Relaxed structures from a DFT study of the aqueous oxidation of the Si-H bond of Si(SiH3)(PH2)(OH)-H (a cluster model of silicon with phosphorus) by HO2⁻; 3 further explicit waters, multistep oxidation

They can include metastable forms and fragments. Learned potentials proposed many of the starting structures.

The reactants' complex (14 H, 6 O, 1 P and 2 Si atoms, charge -1, singlet), relaxed in B3LYP-D4 in a continuum of water:
23
pbc="F F F"
O -0.18 0.004 -0.464
Si 0.348 -1.244 -1.341
Si 2.692 -1.224 -1.565
P -0.297 -3.225 -0.391
H -0.255 -1.292 -2.712
O -0.354 -0.168 2.133
O -0.138 1.19 2.581
O 1.386 2.055 0.27
O -2.465 2.302 1.842
O -2.479 1.226 -0.643
H -0.257 -0.107 1.123
H 3.34 -1.325 -0.227
H 3.208 0.016 -2.213
H 3.167 -2.38 -2.378
H 0.413 -4.048 -1.311
H 0.723 -3.253 0.6
H -1.016 1.625 2.384
H 1.07 2.012 1.193
H 0.859 1.318 -0.138
H -2.536 1.935 0.919
H -3.231 1.945 2.316
H -2.405 1.894 -1.341
H -1.591 0.744 -0.637

The products' complex (14 H, 6 O, 1 P and 2 Si atoms, charge -1, singlet), relaxed in B3LYP-D4 in a continuum of water:
23
pbc="F F F"
O 0.261 0.482 -0.518
Si -0.283 -0.791 0.295
Si -0.962 -2.545 -1.12
P -2.001 -0.101 1.641
H 1.277 -0.862 1.953
O 1.842 2.127 0.8
O 0.842 -1.481 1.312
O -1.402 2.461 -1.205
O 2.035 0.409 2.907
O 0.988 0.191 -3.055
H 1.331 2.932 0.97
H -1.533 -3.688 -0.352
H -2.021 -2.074 -2.057
H 0.153 -3.086 -1.951
H -2.938 0.097 0.59
H -2.473 -1.399 1.978
H 0.739 0.28 -2.089
H -0.793 1.708 -0.959
H -1.342 2.518 -2.17
H 1.438 0.696 3.614
H 1.224 1.531 0.271
H 1.989 1.128 2.224
H 1.628 -0.535 -3.078

An intermediate (14 H, 6 O, 1 P and 2 Si atoms, charge -1, singlet), relaxed in B3LYP-D4 in a continuum of water:
23
pbc="F F F"
O -1.462 0.243 -0.223
Si -0.933 -0.847 0.981
Si 0.368 -2.754 0.46
P -2.94 -2.268 0.804
H -1.329 -0.555 2.391
O 0.637 0.061 1.158
O 0.517 1.38 1.782
O -0.447 2.765 -0.368
O 1.688 2.638 -2.145
O 2.375 0.331 -0.891
H -2.345 0.039 -0.564
H 1.832 -2.581 0.237
H -0.178 -3.421 -0.758
H 0.225 -3.737 1.574
H -3.903 -1.23 0.967
H -3.101 -2.349 -0.609
H 0.241 1.964 1.025
H 0.273 2.781 -1.04
H -0.902 1.9 -0.496
H 2.343 3.325 -1.954
H 2.034 1.819 -1.704
H 1.748 0.223 -0.125
H 3.261 0.275 -0.504
